Relaxed point defects in Cu2In2MgS5 (C2221)

Each is one defect in a periodic cell, named by the atoms that it adds and removes. Nearby atoms may have rearranged, and its site needn't be the most stable one. Unless it was free, the lattice is the bulk crystal's, which may come from another functional.

One Cu vacancy (Cu15In16Mg8S40), relaxed in r2SCAN:
79
Lattice="11.1277 0 0 -5.5638 0 -11.0954 8.3458 13.9286 16.6431" pbc="T T T"
S 1.244 -0.001 -11.092
S -1.239 -0.001 -8.325
S 4.334 0 -8.321
In -2.751 1.415 -6.909
In 2.787 1.397 -6.938
S 6.801 0.006 -5.554
S -1.387 2.757 -5.385
S 4.179 2.756 -5.395
Cu -0.003 1.391 -4.187
Cu 2.786 4.145 -4.163
Cu 5.573 1.388 -4.134
S 1.392 2.757 -2.927
S 6.954 2.757 -2.937
S -1.232 0.007 -2.768
S 4.105 5.518 -2.831
S 9.673 5.526 -2.843
In 2.781 1.396 -1.384
In 8.32 1.415 -1.413
In 5.587 4.104 -1.414
In -0.026 4.172 -1.417
Mg 8.374 6.943 -1.406
Mg 2.782 6.958 -1.38
S 4.244 8.413 -0.063
S 9.807 8.413 -0.059
S 1.235 0 -0.001
S 9.745 2.753 0.14
S 1.466 5.506 0.072
S 7.018 5.518 0.055
S 4.17 2.763 0.162
Cu 5.565 1.387 1.387
Cu 11.13 1.391 1.387
Cu 2.783 4.141 1.408
Cu 8.35 4.142 1.364
Mg 11.13 6.949 1.386
Mg 5.567 6.951 1.387
In 2.779 9.795 1.384
In 8.353 9.795 1.389
S 1.387 2.754 2.633
S 6.963 2.764 2.611
S 4.115 5.518 2.718
S 9.666 5.507 2.701
S 6.889 8.413 2.836
S 12.453 8.413 2.831
S 4.174 11.169 2.928
S 9.744 11.179 2.929
In 5.545 4.103 4.186
In 11.159 4.174 4.19
Mg 2.759 6.943 4.178
Mg 8.35 6.958 4.154
Cu 5.562 9.779 4.164
Cu 11.13 9.78 4.158
Cu 2.779 12.548 4.16
Cu 8.349 12.551 4.165
S 6.951 11.172 5.393
S 12.522 11.165 5.396
S 4.249 8.402 5.481
S 9.8 8.416 5.481
S 7.027 5.517 5.604
S 12.587 5.527 5.616
Mg 11.14 6.938 6.91
In 8.348 9.796 6.934
In 13.912 9.773 6.934
In 5.562 12.552 6.937
In 11.134 12.552 6.932
Mg 5.557 6.938 6.959
S 6.896 8.416 8.388
S 12.448 8.403 8.388
S 9.744 11.172 8.476
S 15.302 11.165 8.473
Cu 5.566 9.78 9.71
Cu 11.133 9.779 9.704
Cu 13.917 12.548 9.709
Cu 8.346 12.551 9.704
S 6.951 11.179 10.94
S 12.522 11.169 10.941
S 9.593 13.923 11.09
In 11.129 12.546 12.482
In 16.694 12.569 12.483
S 12.666 13.922 13.875
